Relaxed point defects in SmTmO3 (Pnma)

Each is one defect in a periodic cell, named by the atoms that it adds and removes. Nearby atoms may have rearranged, and its site needn't be the most stable one. Unless it was free, the lattice is the bulk crystal's, which may come from another functional.

One Sm vacancy (O48Sm15Tm16, net moment 1 μB), relaxed in r2SCAN:
79
Lattice="0 0 11.3441 -5.9409 8.3068 5.6721 0 -16.6135 -11.3441" pbc="T T T"
O -1.731 -11.794 -6.846
Sm -3.302 -10.27 -5.769
Tm -0.002 -12.461 -5.666
O -0.543 -14.544 -5.614
O -3.927 -7.952 -4.786
O -1.142 -7.851 -3.863
O -0.849 -12.647 -3.608
O -2.642 -10.399 -3.592
Tm -2.902 -12.455 -2.929
Sm -0.38 -10.357 -2.827
Tm -3.101 -8.296 -2.78
Tm -3.066 -4.285 -2.83
O -3.101 -6.288 -1.979
O -4.773 -9.153 -1.671
O -4.725 -3.435 -1.68
O -1.804 -9.087 -1.127
O -1.764 -3.583 -1.125
O -0.357 -14.558 -0.885
O -1.928 -12.174 -0.905
O -0.295 -6.272 -0.604
Sm -3.309 -10.545 -0.102
Sm -3.273 -2.159 -0.112
Tm -0.076 -8.446 0.037
Tm -5.892 0.03 0.035
Sm -2.573 -6.177 0.17
O -5.507 -2.018 0.738
O -3.994 -4.605 1.018
O -4.085 -7.674 1.053
O -4.104 0.743 1.077
O -1.197 -13.877 1.785
O -1.143 -7.687 1.775
O -1.073 -4.633 1.835
O -1.226 1.387 1.767
O -2.535 -10.424 2.059
O -2.517 -1.981 2.077
Sm -5.625 -6.273 2.531
Tm -2.979 -8.322 2.802
Tm -3.068 0.002 2.833
Tm -2.989 -4.108 2.882
Sm -5.748 1.949 2.862
Tm -3.051 4.16 2.888
Sm -0.279 -2.284 2.972
Sm -0.314 -10.303 3.068
O -3.379 -6.202 3.557
O -3.451 2.101 3.571
O -4.863 -0.468 3.846
O -4.734 4.812 3.943
O -4.764 -8.935 3.964
O -4.726 -3.376 4.003
O -1.772 -8.861 4.557
O -1.735 -3.445 4.566
O -1.913 -0.411 4.647
O -0.358 -6.231 4.887
Tm -5.874 -8.226 5.619
Tm -5.82 -4.251 5.584
Tm -0.007 -4.197 5.728
Sm -3.315 -2.094 5.656
Sm -2.803 1.873 5.664
Tm -5.902 4.192 5.677
Sm -2.606 -6.309 5.751
O -3.902 -4.617 6.518
O -5.629 -2.205 6.517
O -5.587 6.272 6.455
O -4.067 0.3 6.686
O -4.041 3.532 6.677
O -1.134 -4.853 7.447
O -0.926 0.172 7.704
O -2.595 -2.17 7.807
Sm -5.589 2.101 8.404
Tm -2.936 -0.104 8.512
Sm -0.355 -2.065 8.58
O -3.268 2.024 8.976
O -4.783 4.507 9.548
O -4.783 -0.496 9.592
O -1.917 -0.461 10.472
Sm -2.734 2.144 11.133
Tm -5.925 8.267 11.345
O -5.544 6.168 12.127
O -3.98 3.695 12.327

One O vacancy (O47Sm16Tm16, charge +2), relaxed in r2SCAN:
79
Lattice="0 0 11.3441 -5.9409 -8.3068 5.6721 5.9409 -8.3068 5.6721" pbc="T T T"
Sm -0.305 -2.194 2.977
O 1.097 -3.774 3.844
O -1.778 -3.446 4.561
O -0.358 -6.262 4.911
Tm 5.864 -8.336 5.711
Sm -2.633 -6.433 5.706
Sm 3.245 -6.132 5.665
Tm -0.027 -4.189 5.686
O 0.386 -2.057 6.366
O -4.085 -7.911 6.725
O 1.793 -7.626 6.724
O 1.933 -4.56 6.711
O 4.708 -7.499 7.337
O -1.125 -5.002 7.365
O -1.083 -7.946 7.487
O -2.599 -10.474 7.767
O 3.403 -10.281 7.841
Tm -2.763 -4.258 8.323
Sm 0.363 -6.436 8.425
Tm 3.019 -8.216 8.464
Sm -0.267 -1.893 8.536
Tm 2.92 -12.4 8.554
Sm -0.331 -10.222 8.635
Tm -2.993 -8.349 8.572
O -3.428 -6.219 9.231
O 2.591 -6.135 9.293
O 1.088 -8.657 9.498
O 1.169 -11.692 9.629
O -4.762 -9.041 9.615
O 1.209 -3.328 9.65
O -1.92 -12.148 10.348
O -1.807 -9.05 10.277
O 4.093 -8.653 10.31
O -1.965 -3.764 10.286
O -0.442 -6.238 10.587
O -0.397 -14.536 10.671
Sm -3.324 -10.555 11.227
Sm 2.656 -10.216 11.212
Tm 0.06 -12.435 11.341
Tm -5.853 -8.252 11.307
Tm 0.043 -4.144 11.297
Tm -0.049 -8.276 11.351
Sm -2.699 -5.964 11.35
Sm 3.307 -6.433 11.451
O 0.389 -10.365 12.024
O 0.342 -2.099 12.132
O 1.932 -7.993 12.32
O -4.139 -7.45 12.43
O 1.772 -4.931 12.413
O 1.803 -13.207 12.458
O -1.182 -4.681 13.083
O 4.842 -7.938 13.166
O -0.944 -7.907 13.313
O -0.874 -12.64 13.395
O 3.41 -10.512 13.351
O -2.703 -10.274 13.406
Sm 0.308 -14.502 13.995
Sm -0.503 -10.299 14.086
Tm -2.975 -8.193 14.106
Sm 0.295 -6.106 14.09
Tm 2.971 -4.217 14.112
Tm 2.899 -8.481 14.219
Tm -2.982 -12.397 14.271
O 2.536 -6.395 14.888
O -3.389 -6.133 14.916
O -4.878 -8.63 15.18
O 1.233 -9.422 15.366
O -1.725 -11.588 15.923
O 4.167 -9.057 15.9
O -1.962 -8.633 16.021
O -0.328 -14.426 16.202
Sm -3.323 -10.209 16.947
Tm 0.043 -8.388 16.976
Sm 2.707 -10.47 17.065
Tm -0.167 -12.427 17.17
O 0.384 -10.389 17.849
O 1.906 -12.666 17.881
O -1.191 -13.261 18.748
Sm 0.258 -14.73 19.871

One O vacancy (O47Sm16Tm16), loosely relaxed in r2SCAN:
79
Lattice="0 0 11.3441 -5.9409 -8.3068 5.6721 5.9409 -8.3068 5.6721" pbc="T T T"
Sm -0.324 -2.257 2.893
O 1.083 -3.795 3.842
O -1.799 -3.403 4.611
O -0.385 -6.24 4.917
Tm 5.891 -8.287 5.692
Tm -0.06 -4.17 5.709
Sm -2.634 -6.4 5.76
Sm 3.308 -6.069 5.755
O 0.388 -2.081 6.411
O -4.031 -7.963 6.676
O 1.798 -7.577 6.738
O 1.875 -4.558 6.712
O 4.735 -7.505 7.348
O -1.189 -4.974 7.381
O -1.089 -7.947 7.489
O -2.575 -10.489 7.743
O 3.352 -10.296 7.78
Tm 3.014 -8.235 8.443
Sm 0.328 -6.401 8.423
Tm -2.902 -4.232 8.432
Tm 2.919 -12.394 8.591
Sm -0.311 -10.209 8.589
Tm -3.017 -8.385 8.567
Sm -0.296 -1.886 8.56
O -3.377 -6.324 9.25
O 2.583 -6.136 9.269
O 1.081 -8.655 9.514
O -4.765 -9.116 9.614
O 1.174 -3.341 9.629
O 1.185 -11.633 9.655
O -1.903 -12.095 10.322
O -1.79 -9.066 10.256
O 4.039 -8.664 10.323
O -1.937 -3.802 10.343
O -0.373 -14.531 10.568
O -0.398 -6.224 10.568
Tm 0.056 -12.45 11.313
Sm -3.304 -10.546 11.256
Sm 2.631 -10.212 11.263
Tm -5.882 -8.32 11.288
Tm 0.049 -4.145 11.292
Tm -0.07 -8.285 11.387
Sm 3.305 -6.398 11.421
Sm -2.667 -6.056 11.412
O 0.376 -10.378 12.109
O 0.372 -2.074 12.086
O 1.787 -13.221 12.44
O 1.887 -7.936 12.371
O -4.146 -7.582 12.412
O 1.777 -4.908 12.419
O -1.201 -7.45 13.029
O -1.104 -12.846 13.162
O 4.856 -7.947 13.164
O -1.091 -4.49 13.179
O 3.374 -10.49 13.413
O -2.595 -10.299 13.406
Sm 0.307 -14.407 14.094
Tm -2.905 -8.24 14.105
Sm 0.308 -6.048 14.102
Tm 3.009 -4.23 14.116
Tm -3.013 -12.391 14.243
Tm 2.926 -8.377 14.241
Sm -0.327 -10.535 14.257
O 2.564 -6.334 14.944
O -3.348 -6.143 14.957
O -4.836 -8.664 15.176
O 1.203 -9.165 15.314
O -1.782 -11.715 15.937
O 4.165 -9.055 15.919
O -1.871 -8.708 15.971
O -0.369 -14.533 16.259
Sm 2.666 -10.504 16.947
Sm -3.305 -10.221 16.933
Tm 0.062 -8.33 16.969
Tm -0.076 -12.471 17.096
O 0.391 -10.396 17.781
O 1.822 -12.912 18.119
O -1.211 -13.294 18.714
Sm 0.343 -14.699 19.749

One O vacancy (O47Sm16Tm16, charge -2), relaxed in r2SCAN:
79
Lattice="0 0 11.3441 -5.9409 -8.3068 5.6721 5.9409 -8.3068 5.6721" pbc="T T T"
Sm -0.334 -1.898 2.903
O 1.211 -3.309 3.991
O -1.851 -3.791 4.612
O -0.351 -6.208 4.908
Tm 0.069 -4.118 5.643
Tm -0.058 -8.287 5.718
Sm 3.251 -6.425 5.702
Sm -2.601 -6.036 5.787
O 0.401 -2.07 6.451
O -4.148 -7.53 6.747
O 1.837 -7.875 6.773
O 1.786 -4.879 6.775
O -1.2 -7.45 7.375
O 4.845 -8.064 7.501
O -1.091 -4.484 7.505
O -2.574 -10.264 7.741
O 3.335 -10.515 7.854
Tm -2.933 -8.212 8.443
Sm 0.35 -6.017 8.409
Sm -0.291 -10.605 8.548
Tm -3.008 -12.354 8.582
Tm 2.933 -8.36 8.601
Sm -0.353 -2.303 8.597
O 2.601 -6.328 9.328
O -3.381 -6.104 9.267
O 1.078 -12.122 9.534
O -4.838 -8.679 9.539
O 1.12 -3.807 9.517
O 1.173 -9.134 9.623
O -1.773 -3.385 10.235
O -1.772 -11.686 10.279
O 4.164 -9.081 10.276
O -1.923 -8.644 10.335
O -0.367 -14.549 10.539
O -0.39 -6.227 10.56
Sm 2.613 -10.594 11.217
Sm -3.295 -10.215 11.286
Tm 0.057 -8.305 11.284
Tm 5.88 -8.308 11.392
Sm -2.642 -6.395 11.416
Tm -0.072 -4.172 11.362
Tm -0.084 -12.496 11.469
Sm 3.337 -6.007 11.487
O 0.385 -10.358 12.074
O 0.371 -2.083 12.089
O 1.972 -12.761 12.257
O -4.041 -7.942 12.386
O 1.767 -7.543 12.425
O 1.801 -4.562 12.464
O -1.387 -13.575 12.832
O 4.748 -7.48 13.046
O -1.216 -4.973 13.018
O -1.102 -7.885 13.14
O -2.52 -10.509 13.425
O 3.334 -10.284 13.37
Sm 0.275 -14.686 14.137
Tm -2.792 -12.57 14.125
Tm 3.015 -8.25 14.088
Sm 0.344 -6.362 14.072
Tm -2.934 -4.259 14.118
Sm -0.219 -10.177 14.247
Tm 2.751 -12.317 14.295
Tm -2.991 -8.39 14.256
O 2.602 -6.103 14.877
O -3.35 -6.348 14.962
O 1.131 -8.583 15.229
O -4.74 -9.152 15.312
O -1.773 -9.087 15.938
O 4.077 -8.657 15.937
O -2.016 -12.17 16.15
O -0.39 -14.568 16.292
Tm 0.114 -12.413 16.831
Sm -3.329 -10.54 16.923
Sm 2.691 -10.152 17
Tm -5.877 -8.294 16.966
O 0.386 -10.363 17.749
O 1.765 -13.224 18.091
O -1.083 -12.793 18.833
Sm 0.31 -14.343 19.746

One O vacancy (O47Sm16Tm16, charge -4, atomic moments summing to 1.3 μB), relaxed in r2SCAN:
79
Lattice="0 0 11.3441 -5.9409 -8.3068 5.6721 5.9409 -8.3068 5.6721" pbc="T T T"
Sm -0.356 -2.056 2.899
O 1.316 -3.287 4.083
O -1.918 -3.853 4.705
O -0.358 -6.241 4.938
Tm 0.06 -4.148 5.632
Tm -0.063 -8.318 5.71
Sm 3.279 -6.447 5.729
Sm -2.615 -6.006 5.855
O 0.378 -2.098 6.387
O -4.144 -7.588 6.688
O 1.819 -7.879 6.778
O 1.749 -4.921 6.804
O 4.78 -7.999 7.447
O -1.173 -7.51 7.379
O -1.064 -4.511 7.512
O -2.541 -10.314 7.67
O 3.276 -10.532 7.902
Tm -2.95 -8.29 8.386
Sm 0.31 -6.055 8.44
Sm -0.261 -10.601 8.546
Tm -2.998 -12.347 8.556
Tm 2.937 -8.371 8.599
Sm -0.302 -2.294 8.557
O -3.305 -6.164 8.973
O 2.581 -6.329 9.336
O -4.821 -8.727 9.519
O 1.103 -12.098 9.556
O 1.144 -9.092 9.643
O 1.134 -3.779 9.572
O -1.657 -3.196 10.129
O -1.739 -11.667 10.235
O 4.159 -9.13 10.248
O -1.9 -8.687 10.269
O -0.357 -14.525 10.632
O -0.461 -6.182 10.604
Sm 2.581 -10.624 11.172
Sm -2.848 -6.41 11.223
Sm -3.311 -10.204 11.264
Tm 0.003 -8.264 11.322
Tm 5.862 -8.337 11.346
Tm -0.195 -4.155 11.436
Tm -0.094 -12.457 11.466
Sm 3.376 -5.98 11.48
O 0.349 -10.316 12.12
O 0.362 -2.05 12.092
O 1.918 -12.755 12.298
O -4.064 -8.045 12.369
O 1.754 -7.483 12.418
O 1.897 -4.479 12.355
O -1.396 -13.488 12.857
O 4.727 -7.494 13.01
O -1.16 -7.707 13.125
O 3.362 -10.275 13.301
O -2.541 -10.518 13.423
O -0.673 -4.373 13.594
Tm -2.847 -4.355 14.046
Sm 0.32 -14.65 14.068
Tm -2.861 -12.575 14.125
Tm 2.984 -8.286 14.057
Sm 0.367 -6.331 14.12
Tm -2.971 -8.356 14.239
Sm -0.253 -10.251 14.313
Tm 2.742 -12.277 14.35
O 2.608 -6.102 14.889
O -3.334 -6.356 15.023
O 1.096 -8.596 15.199
O -4.753 -9.121 15.281
O -1.774 -9.119 15.919
O 4.045 -8.572 15.926
O -1.91 -12.152 16.062
O -0.359 -14.611 16.225
Tm 0.227 -12.471 16.848
Sm -3.361 -10.614 16.871
Sm 2.72 -10.152 17.005
Tm -5.886 -8.317 16.968
O 0.425 -10.393 17.74
O 1.615 -13.416 18.279
O -1.107 -12.844 18.828
Sm 0.263 -14.377 19.799

One O vacancy (O47Sm16Tm16, charge -3, atomic moments summing to 0.6 μB), relaxed in r2SCAN:
79
Lattice="0 0 11.3441 -5.9409 -8.3068 5.6721 5.9409 -8.3068 5.6721" pbc="T T T"
Sm -0.291 -1.872 2.9
O 1.227 -3.303 3.993
O -1.865 -3.798 4.628
O -0.336 -6.182 4.829
Tm 0.072 -4.141 5.627
Tm -0.076 -8.241 5.704
Sm 3.257 -6.441 5.712
Sm -2.647 -6.01 5.74
O 0.408 -2.066 6.432
O 1.813 -7.877 6.796
O -4.136 -7.554 6.765
O 1.798 -4.878 6.77
O -1.317 -7.236 7.183
O 4.863 -8.059 7.509
O -1.067 -4.414 7.519
O -2.559 -10.266 7.731
O 3.374 -10.514 7.807
Sm 0.331 -6.029 8.404
Sm -0.21 -10.646 8.474
Tm -2.79 -8.196 8.467
Tm -2.987 -12.356 8.57
Tm 2.943 -8.387 8.614
Sm -0.327 -2.308 8.579
O 2.579 -6.354 9.328
O -3.348 -6.093 9.288
O 1.107 -12.196 9.547
O -4.812 -8.654 9.532
O 1.13 -3.809 9.529
O 1.362 -9.321 9.737
O -1.756 -3.349 10.24
O -1.763 -11.666 10.263
O 4.206 -9.109 10.261
O -0.348 -14.564 10.516
O -2.103 -8.548 10.537
O -0.4 -6.217 10.566
Tm 0.028 -8.346 11.174
Sm 2.635 -10.59 11.256
Sm -3.31 -10.261 11.289
Tm -0.082 -12.504 11.429
Tm 5.889 -8.294 11.376
Tm -0.069 -4.166 11.357
Sm -2.649 -6.398 11.459
Sm 3.32 -6.033 11.493
O 0.354 -10.382 12.068
O 0.402 -2.085 12.089
O 1.937 -12.769 12.32
O 1.753 -7.606 12.4
O -4.165 -7.821 12.507
O 1.74 -4.654 12.526
O -1.365 -13.579 12.82
O 4.719 -7.475 13.018
O -1.228 -4.977 13.003
O -1.095 -7.902 13.124
O -2.545 -10.52 13.437
O 3.349 -10.27 13.415
Sm 0.362 -6.36 13.999
Sm 0.335 -14.7 14.116
Tm -2.767 -12.588 14.142
Tm 3.017 -8.24 14.097
Tm -2.923 -4.237 14.111
Sm -0.203 -10.147 14.218
Tm -2.981 -8.392 14.241
Tm 2.792 -12.325 14.312
O -3.325 -6.352 14.917
O 2.618 -6.104 14.888
O 1.146 -8.586 15.246
O -4.727 -9.148 15.322
O -1.766 -9.089 15.925
O 4.064 -8.627 15.967
O -2.079 -12.204 16.204
O -0.404 -14.57 16.266
Tm 0.085 -12.423 16.798
Sm -3.318 -10.504 16.919
Sm 2.67 -10.145 16.977
Tm -5.864 -8.291 16.97
O 0.375 -10.355 17.671
O 1.752 -13.166 18.087
O -1.094 -12.822 18.809
Sm 0.35 -14.374 19.7

One O vacancy (O47Sm16Tm16, charge -1, atomic moments summing to 0.6 μB), loosely relaxed in r2SCAN:
79
Lattice="0 0 11.3441 -5.9409 -8.3068 5.6721 5.9409 -8.3068 5.6721" pbc="T T T"
Sm -0.322 -1.889 2.906
O 1.203 -3.313 3.986
O -1.875 -3.787 4.634
O -0.365 -6.218 4.903
Tm 0.06 -4.126 5.638
Tm -0.052 -8.288 5.707
Sm 3.284 -6.411 5.733
Sm -2.615 -6.047 5.78
O 0.396 -2.074 6.446
O 1.864 -7.907 6.741
O -4.15 -7.533 6.752
O 1.768 -4.904 6.771
O -1.194 -7.475 7.368
O 4.84 -8.009 7.496
O -1.108 -4.497 7.507
O -2.578 -10.274 7.735
O 3.352 -10.502 7.832
Tm -2.929 -8.223 8.44
Sm 0.315 -6.041 8.42
Sm -0.301 -10.582 8.547
Tm -3.013 -12.368 8.58
Tm 2.927 -8.359 8.601
Sm -0.341 -2.273 8.596
O 2.579 -6.326 9.309
O -3.361 -6.112 9.259
O 1.079 -12.11 9.517
O -4.842 -8.662 9.529
O 1.103 -3.795 9.518
O 1.172 -9.132 9.626
O -1.773 -3.386 10.244
O -1.775 -11.685 10.261
O 4.158 -9.069 10.277
O -1.913 -8.654 10.327
O -0.373 -14.541 10.551
O -0.387 -6.23 10.576
Sm 2.622 -10.573 11.242
Sm -3.293 -10.213 11.278
Tm 0.058 -8.313 11.291
Tm -0.072 -12.488 11.41
Tm 5.881 -8.303 11.393
Sm -2.64 -6.397 11.417
Tm -0.066 -4.169 11.373
Sm 3.328 -6.029 11.461
O 0.375 -10.377 12.091
O 0.378 -2.078 12.094
O 1.94 -12.783 12.303
O -4.043 -7.94 12.383
O 1.778 -7.55 12.422
O 1.833 -4.56 12.434
O -1.329 -13.445 12.9
O 4.751 -7.487 13.05
O -1.206 -4.973 13.029
O -1.097 -7.908 13.151
O -2.534 -10.505 13.427
O 3.335 -10.285 13.4
Sm 0.295 -14.684 14.126
Tm -2.883 -12.559 14.116
Tm 3.014 -8.24 14.102
Sm 0.338 -6.373 14.075
Tm -2.926 -4.25 14.124
Tm 2.819 -12.343 14.281
Sm -0.268 -10.186 14.251
Tm -3 -8.38 14.254
O 2.592 -6.113 14.914
O -3.356 -6.34 14.961
O 1.102 -8.626 15.193
O -4.742 -9.141 15.311
O -1.778 -9.078 15.938
O 4.069 -8.654 15.96
O -1.962 -12.145 16.071
O -0.386 -14.557 16.284
Tm 0.109 -12.433 16.892
Sm -3.312 -10.545 16.92
Sm 2.703 -10.168 17.006
Tm -5.87 -8.297 16.969
O 0.39 -10.379 17.736
O 1.777 -13.223 18.098
O -1.085 -12.804 18.821
Sm 0.315 -14.355 19.749

One O vacancy (O47Sm16Tm16, charge +1, atomic moments summing to 0.5 μB), loosely relaxed in r2SCAN:
79
Lattice="0 0 11.3441 -5.9409 -8.3068 5.6721 5.9409 -8.3068 5.6721" pbc="T T T"
Sm -0.313 -2.252 2.911
O 1.095 -3.791 3.847
O -1.797 -3.424 4.601
O -0.375 -6.246 4.913
Tm 5.882 -8.315 5.704
Sm -2.637 -6.401 5.733
Sm 3.281 -6.103 5.718
Tm -0.046 -4.173 5.703
O 0.392 -2.074 6.407
O -4.053 -7.923 6.698
O 1.8 -7.607 6.732
O 1.9 -4.562 6.709
O 4.737 -7.518 7.361
O -1.169 -4.982 7.378
O -1.097 -7.947 7.476
O -2.585 -10.484 7.748
O 3.371 -10.285 7.8
Sm 0.338 -6.427 8.421
Tm -2.836 -4.26 8.403
Tm 3.016 -8.232 8.46
Tm 2.915 -12.393 8.578
Sm -0.32 -10.213 8.593
Tm -3.012 -8.367 8.571
Tm 2.927 -4.1 8.579
Sm -0.298 -1.886 8.558
O -3.396 -6.288 9.273
O 2.581 -6.138 9.278
O 1.076 -8.657 9.504
O 1.176 -11.65 9.647
O -4.771 -9.09 9.609
O 1.194 -3.324 9.635
O -1.903 -12.113 10.33
O -1.796 -9.061 10.256
O 4.041 -8.661 10.336
O -1.946 -3.778 10.327
O -0.381 -14.535 10.622
O -0.401 -6.224 10.562
Sm -3.307 -10.552 11.241
Tm 0.053 -12.444 11.321
Sm 2.635 -10.226 11.256
Tm -5.876 -8.299 11.293
Tm 0.052 -4.142 11.285
Tm -0.066 -8.285 11.376
Sm 3.299 -6.412 11.434
Sm -2.644 -6.046 11.426
O 0.369 -10.373 12.1
O 0.374 -2.081 12.097
O 1.883 -7.945 12.366
O -4.165 -7.529 12.426
O 1.783 -4.906 12.413
O 1.791 -13.208 12.46
O -1.182 -7.501 13.054
O 4.839 -7.95 13.166
O -1.102 -4.517 13.158
O -1.016 -12.777 13.259
O 3.372 -10.507 13.405
O -2.601 -10.288 13.401
Sm 0.307 -14.464 14.042
Tm -2.934 -8.227 14.098
Sm 0.304 -6.056 14.091
Tm 3.001 -4.223 14.114
Sm -0.408 -10.506 14.212
Tm 2.901 -8.416 14.238
O 2.565 -6.353 14.925
O -3.37 -6.135 14.937
O -4.857 -8.649 15.178
O 1.196 -9.241 15.319
O -1.753 -11.693 15.931
O 4.155 -9.045 15.925
O -1.886 -8.703 15.959
O -0.36 -14.499 16.222
Sm -3.301 -10.225 16.933
Sm 2.681 -10.491 17.009
Tm 0.056 -8.345 16.96
Tm -0.101 -12.482 17.131
O 0.384 -10.404 17.783
O 1.89 -12.795 18.006
O -1.189 -13.281 18.729
Sm 0.302 -14.731 19.809

One O vacancy (O47Sm16Tm16, charge +2), relaxed in HSE06:
79
Lattice="0 0 11.3441 -5.9409 -8.3068 5.6721 5.9409 -8.3068 5.6721" pbc="T T T"
Sm -0.298 -2.19 2.97
O 1.087 -3.76 3.837
O -1.78 -3.425 4.561
O -0.38 -6.258 4.895
Tm 5.864 -8.333 5.716
Sm -2.643 -6.434 5.701
Sm 3.236 -6.132 5.666
Tm -0.024 -4.183 5.684
O 0.411 -2.054 6.392
O -4.079 -7.892 6.722
O 1.796 -7.614 6.72
O 1.939 -4.577 6.706
O 4.719 -7.474 7.347
O -1.108 -5.013 7.368
O -1.08 -7.934 7.486
O -2.578 -10.478 7.745
O 3.423 -10.279 7.811
Tm -2.749 -4.264 8.319
Sm 0.354 -6.445 8.425
Tm 3.022 -8.215 8.462
Sm -0.256 -1.887 8.54
Tm 2.921 -12.393 8.553
Sm -0.317 -10.218 8.631
Tm -2.993 -8.354 8.568
O -3.44 -6.216 9.246
O 2.57 -6.139 9.308
O 1.087 -8.669 9.495
O 1.163 -11.677 9.625
O -4.767 -9.052 9.612
O 1.204 -3.316 9.648
O -1.805 -9.066 10.273
O 4.083 -8.67 10.314
O -1.972 -3.756 10.29
O -1.928 -12.13 10.353
O -0.421 -14.539 10.646
O -0.458 -6.244 10.567
Sm -3.314 -10.552 11.227
Sm 2.665 -10.218 11.218
Tm 0.06 -12.436 11.34
Tm -5.858 -8.253 11.307
Sm -2.709 -5.955 11.345
Tm 0.043 -4.151 11.3
Tm -0.043 -8.278 11.352
Sm 3.291 -6.435 11.448
O 0.405 -10.367 12.049
O 0.362 -2.102 12.145
O 1.943 -7.986 12.318
O -4.134 -7.435 12.425
O 1.775 -4.95 12.417
O 1.813 -13.219 12.453
O -1.179 -4.702 13.086
O 4.844 -7.928 13.171
O 3.431 -10.515 13.337
O -0.937 -7.899 13.318
O -0.863 -12.639 13.4
O -2.682 -10.27 13.389
Sm 0.306 -14.479 14.006
Sm -0.51 -10.297 14.077
Tm -2.978 -8.185 14.108
Sm 0.286 -6.109 14.096
Tm 2.971 -4.22 14.116
Tm 2.9 -8.488 14.223
Tm -2.982 -12.4 14.267
O 2.513 -6.4 14.913
O -3.409 -6.129 14.935
O -4.885 -8.639 15.178
O 1.221 -9.45 15.36
O -1.728 -11.574 15.921
O 4.162 -9.073 15.909
O -1.972 -8.643 16.024
O -0.349 -14.424 16.195
Sm -3.314 -10.21 16.947
Tm 0.04 -8.388 16.976
Sm 2.709 -10.48 17.058
Tm -0.172 -12.426 17.178
O 1.909 -12.673 17.874
O 0.398 -10.386 17.865
O -1.189 -13.278 18.755
Sm 0.249 -14.737 19.871

One O vacancy (O47Sm16Tm16, charge +1, atomic moments summing to 0.5 μB), loosely relaxed in HSE06:
79
Lattice="0 0 11.3441 -5.9409 -8.3068 5.6721 5.9409 -8.3068 5.6721" pbc="T T T"
Sm -0.298 -2.259 2.91
O 1.088 -3.79 3.841
O -1.796 -3.404 4.597
O -0.405 -6.246 4.89
Tm 5.881 -8.311 5.707
Sm -2.65 -6.407 5.729
Sm 3.264 -6.103 5.712
Tm -0.043 -4.175 5.7
O 0.424 -2.074 6.427
O -4.045 -7.916 6.692
O 1.802 -7.59 6.732
O 1.912 -4.57 6.701
O 4.744 -7.491 7.366
O -1.159 -4.999 7.378
O -1.088 -7.948 7.481
O -2.56 -10.487 7.725
O 3.402 -10.283 7.775
Sm 0.325 -6.438 8.42
Tm -2.83 -4.265 8.4
Tm 3.018 -8.228 8.459
Tm 2.918 -12.386 8.578
Sm -0.308 -10.204 8.597
Tm -3.011 -8.375 8.567
Tm 2.928 -4.102 8.58
Sm -0.285 -1.879 8.56
O -3.411 -6.288 9.284
O 2.555 -6.142 9.297
O 1.067 -8.653 9.495
O 1.175 -11.631 9.648
O -4.775 -9.109 9.611
O 1.194 -3.306 9.633
O -1.916 -12.11 10.339
O -1.799 -9.082 10.253
O 4.027 -8.667 10.347
O -1.948 -3.774 10.33
O -0.426 -6.225 10.544
O -0.412 -14.536 10.603
Sm -3.292 -10.555 11.244
Tm 0.052 -12.443 11.325
Sm 2.647 -10.225 11.259
Tm -5.88 -8.303 11.298
Tm 0.052 -4.141 11.287
Tm -0.065 -8.283 11.37
Sm 3.283 -6.422 11.435
Sm -2.661 -6.037 11.421
O 0.391 -10.373 12.116
O 0.405 -2.082 12.115
O 1.892 -7.942 12.359
O -4.165 -7.504 12.427
O 1.785 -4.928 12.416
O 1.798 -13.226 12.456
O -1.176 -7.493 13.057
O 4.846 -7.953 13.175
O -1.093 -4.52 13.161
O -1.001 -12.763 13.271
O 3.404 -10.508 13.384
O -2.57 -10.283 13.388
Sm 0.301 -14.443 14.052
Tm -2.94 -8.215 14.098
Sm 0.29 -6.054 14.087
Tm 2.999 -4.23 14.115
Sm -0.402 -10.517 14.21
Tm 2.9 -8.429 14.238
O 2.536 -6.359 14.941
O -3.398 -6.133 14.954
O -4.872 -8.641 15.17
O 1.187 -9.263 15.319
O -1.757 -11.674 15.926
O 4.15 -9.066 15.928
O -1.902 -8.704 15.966
O -0.388 -14.501 16.216
Sm -3.288 -10.223 16.93
Sm 2.686 -10.507 17.003
Tm 0.054 -8.351 16.963
Tm -0.102 -12.478 17.13
O 0.406 -10.401 17.809
O 1.903 -12.787 17.994
O -1.183 -13.295 18.733
Sm 0.284 -14.742 19.813
